Relaxed surfaces of Ba5Y8Mn4O21 (I4/m)

Miller indices refer to the conventional cell with roughly a = 14.0 Å, c = 5.8 Å. A slab's termination, or an adsorbate's site, needn't be the most stable one. Unless it was free, the lattice is the bulk crystal's, which may come from another functional.

A (110) slab with H added as an adsorbate (10 Ba, 1 H, 8 Mn, 42 O and 16 Y atoms, net moment 1 μB), relaxed in r2SCAN+U with the first 24 atoms held:
77
Lattice="10.2246 0 0 -3.2348 11.0379 0 0 0 23.9962" pbc="T T F"
O 2.157 3.644 6.68
O 0.515 9.135 6.68
O 8.974 1.172 6.845
Y -0.099 2.977 6.907
O 8.17 3.866 6.857
O 7.313 6.668 6.874
Y -1.739 8.472 6.904
O 6.547 9.379 6.851
Ba 3.178 0.931 7.028
Ba 1.555 6.453 7.031
O 5.444 1.629 7.533
Ba 4.95 4.459 7.529
O 3.833 7.089 7.55
Ba 3.259 9.947 7.616
Mn 7.382 2.158 7.654
Mn 5.747 7.695 7.684
Y 8.128 5.374 8.441
Y 6.507 10.903 8.417
O 0.868 1.752 8.599
O 0.054 4.504 8.618
O -0.768 7.264 8.611
O -1.577 10.017 8.611
Mn 1.983 3.58 8.713
Mn 0.326 9.085 8.718
O 7.625 0.702 9.424
O 6.822 3.532 9.421
O 6.02 6.244 9.445
O 5.186 9.03 9.449
O 3.444 2.491 9.648
O 1.845 8.032 9.604
O 1.043 10.801 9.582
O 2.611 5.282 9.682
Y 5.531 1.65 9.952
Y 3.912 7.118 9.977
Y 2.183 0.647 10.304
Y 0.561 6.156 10.33
Ba 7.74 8.262 10.74
Ba -0.792 2.767 10.78
O -1.599 5.541 10.782
O -3.223 11.035 10.765
Y 6.438 4.885 11.23
Y 4.813 10.405 11.237
Y 1.509 9.445 11.386
Y 3.103 3.899 11.543
O 5.958 0.224 11.844
O 5.173 3.032 11.804
O 4.364 5.774 11.841
O 3.507 8.541 11.871
O 1.803 2.01 12.045
O 0.97 4.809 12.1
O 0.321 7.577 12.107
O -0.506 10.343 12.074
Mn 6.657 1.953 12.766
Mn 5.041 7.481 12.801
O 7.737 3.766 12.938
O 6.944 6.541 12.916
O 6.121 9.3 12.925
O 8.543 0.98 12.957
Y 0.492 0.162 13.079
Y -1.142 5.631 13.123
Mn -0.424 8.844 13.674
Mn 1.219 3.393 13.832
O 3.166 3.935 13.949
Ba 3.689 1.19 14.018
Ba 2.192 6.549 13.963
Ba 5.482 4.566 14.545
O 0.491 1.689 14.605
O -1.166 7.195 14.632
O 1.448 9.404 14.588
O -1.909 9.876 14.574
Ba 3.979 10.206 14.646
O 6.267 1.875 14.717
Y 8.738 2.511 14.711
O -0.374 4.334 14.689
Y 7.114 8.1 14.652
O 4.811 7.391 14.798
H 1.145 9.329 15.505

A (110) slab with H added as an adsorbate (10 Ba, 1 H, 8 Mn, 42 O and 16 Y atoms, net moment 1 μB), relaxed in r2SCAN+U with the first 24 atoms held:
77
Lattice="10.2246 0 0 -3.2348 11.0379 0 0 0 23.9962" pbc="T T F"
O 2.157 3.644 6.68
O 0.515 9.135 6.68
O 8.974 1.172 6.845
Y -0.099 2.977 6.907
O 8.17 3.866 6.857
O 7.313 6.668 6.874
Y -1.739 8.472 6.904
O 6.547 9.379 6.851
Ba 3.178 0.931 7.028
Ba 1.555 6.453 7.031
O 5.444 1.629 7.533
Ba 4.95 4.459 7.529
O 3.833 7.089 7.55
Ba 3.259 9.947 7.616
Mn 7.382 2.158 7.654
Mn 5.747 7.695 7.684
Y 8.128 5.374 8.441
Y 6.507 10.903 8.417
O 0.868 1.752 8.599
O 0.054 4.504 8.618
O -0.768 7.264 8.611
O -1.577 10.017 8.611
Mn 1.983 3.58 8.713
Mn 0.326 9.085 8.718
O 7.633 0.714 9.402
O 6.803 3.528 9.425
O 6.014 6.24 9.438
O 5.195 9.041 9.409
O 1.841 8.021 9.634
O 1.029 10.8 9.605
O 3.43 2.497 9.683
O 2.621 5.275 9.7
Y 5.51 1.636 9.944
Y 3.914 7.125 9.979
Y 2.178 0.638 10.3
Y 0.562 6.156 10.317
Ba 7.796 8.282 10.737
Ba 9.412 2.76 10.75
O 8.572 5.547 10.782
O 6.982 11.004 10.772
Y 6.409 4.871 11.204
Y 4.813 10.413 11.189
Y 1.535 9.426 11.502
Y 3.084 3.914 11.574
O 6.002 0.254 11.78
O 5.16 3.031 11.833
O 3.621 8.564 11.803
O 4.406 5.767 11.852
O 0.18 7.537 12.026
O -0.619 10.314 12.009
O 1.761 1.981 12.083
O 0.926 4.777 12.076
Mn 6.599 1.934 12.788
O 8.537 1.026 12.889
O 7.724 3.761 12.901
Mn 5.009 7.466 12.878
Y 0.44 0.143 13.078
Y -1.201 5.64 13.067
O 6.907 6.538 13.124
O 6.108 9.282 13.128
Mn -0.341 8.902 13.633
Mn 1.184 3.315 13.78
O 1.545 9.504 13.896
Ba 3.561 1.008 14.037
O 3.109 3.856 13.962
Ba 1.742 6.507 14.177
Ba 5.384 4.488 14.508
Ba 3.772 10.181 14.518
Y 8.689 2.559 14.609
O -0.359 4.369 14.638
O -0.959 7.213 14.622
O -1.763 9.977 14.615
O 0.399 1.646 14.656
Y 7.36 8.16 14.722
O 6.436 1.882 14.826
O 4.178 7.221 14.811
H 4.724 7.379 15.61

A (110) slab with H added as an adsorbate (10 Ba, 1 H, 8 Mn, 42 O and 16 Y atoms, net moment 1 μB), relaxed in r2SCAN+U with the first 24 atoms held:
77
Lattice="10.2246 0 0 -3.2348 11.0379 0 0 0 23.9962" pbc="T T F"
O 2.157 3.644 6.68
O 0.515 9.135 6.68
O 8.974 1.172 6.845
Y -0.099 2.977 6.907
O 8.17 3.866 6.857
O 7.313 6.668 6.874
Y -1.739 8.472 6.904
O 6.547 9.379 6.851
Ba 3.178 0.931 7.028
Ba 1.555 6.453 7.031
O 5.444 1.629 7.533
Ba 4.95 4.459 7.529
O 3.833 7.089 7.55
Ba 3.259 9.947 7.616
Mn 7.382 2.158 7.654
Mn 5.747 7.695 7.684
Y 8.128 5.374 8.441
Y 6.507 10.903 8.417
O 0.868 1.752 8.599
O 0.054 4.504 8.618
O -0.768 7.264 8.611
O -1.577 10.017 8.611
Mn 1.983 3.58 8.713
Mn 0.326 9.085 8.718
O 7.624 0.698 9.396
O 6.827 3.522 9.425
O 5.996 6.217 9.435
O 5.183 9.028 9.424
O 1.821 8.015 9.643
O 1.003 10.802 9.617
O 3.438 2.502 9.676
O 2.598 5.272 9.716
Y 5.519 1.63 9.936
Y 3.896 7.126 9.97
Y 2.171 0.644 10.312
Y 0.552 6.156 10.306
O 10.212 0.026 10.761
Ba -0.807 2.754 10.765
O -1.617 5.519 10.764
Ba -2.429 8.313 10.754
Y 6.428 4.892 11.206
Y 4.807 10.399 11.205
Y 1.469 9.439 11.528
Y 3.115 3.894 11.562
O 5.971 0.246 11.777
O 5.196 3.045 11.818
O 3.539 8.531 11.842
O 4.362 5.775 11.852
O 1.804 2.006 12.089
O 0.178 7.521 12.063
O -0.642 10.318 12.066
O 0.929 4.79 12.165
Mn 6.66 1.942 12.725
Mn 5.074 7.486 12.766
O 8.512 0.967 12.947
O 6.97 6.54 12.896
O 6.156 9.285 12.894
O 7.832 3.768 12.977
Y -1.142 5.71 13.036
Y 0.464 0.165 13.097
Mn 1.247 3.359 13.804
Mn -0.385 8.896 13.83
Ba 2.189 6.678 13.866
O 1.546 9.446 13.934
Ba 3.762 1.085 13.981
O 3.162 3.912 13.956
Ba 3.823 10.114 14.531
O 0.352 1.766 14.616
Ba 5.437 4.598 14.577
Y 7.116 8.066 14.643
O 6.323 1.783 14.694
Y 8.595 2.531 14.697
O -1.138 7.171 14.653
O -1.972 9.888 14.651
O 4.824 7.419 14.774
O -0.336 4.478 14.852
H -0.485 5.086 15.587

A (110) slab (10 Ba, 8 Mn, 42 O and 16 Y atoms), relaxed in r2SCAN+U with the first 24 atoms held:
76
Lattice="10.2246 0 0 -3.2348 11.0379 0 0 0 23.9962" pbc="T T F"
O 2.157 3.644 6.68
O 0.515 9.135 6.68
O 8.974 1.172 6.845
Y -0.099 2.977 6.907
O 8.17 3.866 6.857
O 7.313 6.668 6.874
Y -1.739 8.472 6.904
O 6.547 9.379 6.851
Ba 3.178 0.931 7.028
Ba 1.555 6.453 7.031
O 5.444 1.629 7.533
Ba 4.95 4.459 7.529
O 3.833 7.089 7.55
Ba 3.259 9.947 7.616
Mn 7.382 2.158 7.654
Mn 5.747 7.695 7.684
Y 8.128 5.374 8.441
Y 6.507 10.903 8.417
O 0.868 1.752 8.599
O 0.054 4.504 8.618
O -0.768 7.264 8.611
O -1.577 10.017 8.611
Mn 1.983 3.58 8.713
Mn 0.326 9.085 8.718
O 7.617 0.71 9.408
O 6.806 3.523 9.425
O 6.002 6.236 9.442
O 5.169 9.036 9.417
O 1.013 10.798 9.635
O 3.433 2.494 9.676
O 2.616 5.275 9.687
O 1.821 8.02 9.652
Y 5.513 1.632 9.954
Y 3.894 7.124 9.97
Y 2.17 0.638 10.304
Y 0.553 6.156 10.316
O 10.217 0.007 10.746
Ba -0.809 2.761 10.753
O -1.617 5.518 10.763
Ba 7.792 8.279 10.755
Y 6.428 4.884 11.205
Y 4.811 10.404 11.193
Y 1.471 9.428 11.538
Y 3.083 3.897 11.557
O 5.976 0.248 11.832
O 5.164 3.026 11.848
O 3.544 8.541 11.849
O 4.352 5.762 11.868
O 1.797 1.998 12.089
O 0.976 4.809 12.102
O 0.195 7.524 12.088
O -0.633 10.326 12.073
Mn 6.636 1.945 12.788
Mn 5.028 7.47 12.793
O 8.548 1.009 12.898
O 7.744 3.765 12.904
O 6.937 6.531 12.905
O 6.133 9.288 12.891
Y 0.472 0.146 13.073
Y -1.141 5.655 13.088
Mn -0.387 8.874 13.833
Ba 3.685 1.076 13.938
Mn 1.221 3.36 13.859
Ba 2.086 6.609 13.918
O 3.153 3.91 13.977
O 1.536 9.451 13.961
Ba 5.426 4.586 14.48
Ba 3.81 10.107 14.477
Y 8.703 2.55 14.606
Y 7.099 8.08 14.602
O -1.967 9.884 14.643
O 0.426 1.656 14.654
O -0.369 4.354 14.666
O -1.18 7.182 14.654
O 6.443 1.889 14.825
O 4.839 7.426 14.828
